Relaxed crystal structures

Cu2CdIn2Se5 (Cm), relaxed in r2SCANh:
{"group": "Cm", "cell": {"a": 21.618, "b": 4.157, "c": 5.848, "beta": 105.64}, "sites": [["Cu", "2a", 0, 0, 0], ["Cu", "2a", 0.1917, 0, 0.1997], ["Cd", "2a", 0.4011, 0, 0.4166], ["In", "2a", 0.5951, 0, 0.609], ["In", "2a", 0.7938, 0, 0.8168], ["Se", "2a", 0.0956, 0, 0.3374], ["Se", "2a", 0.2889, 0, 0.5366], ["Se", "2a", 0.4992, 0, 0.7904], ["Se", "2a", 0.6949, 0, 0.9865], ["Se", "2a", 0.902, 0, 0.1382]]}

Ag2CdSiSe4 (I-42m), relaxed in r2SCAN+rVV10:
{"group": "I-42m", "cell": {"a": 5.801, "c": 12.024}, "sites": [["Ag", "4d", 0, 0.5, 0.25], ["Cd", "2a", 0, 0, 0], ["Si", "2b", 0, 0, 0.5], ["Se", "8i", 0.2217, 0.2217, 0.3846]]}
